Relaxed structures: bilayer BaPSe3

The layers stand free in vacuum.

One layer alone (2 Ba, 2 P and 6 Se atoms), relaxed in r2SCAN+rVV10:
10
Lattice="7.0432 0 0 -3.5216 6.0996 0 0 0 25.92" pbc="T T F"
Se 1.91 0.867 14.495
Se 5.337 1.221 14.495
Se 3.317 4.012 14.495
P 0 0 15.087
Ba 0 4.066 15.101
P 0 0 17.324
Ba 3.522 2.033 17.31
Se 0.201 2.088 17.915
Se -1.814 4.882 17.915
Se 1.613 5.229 17.915
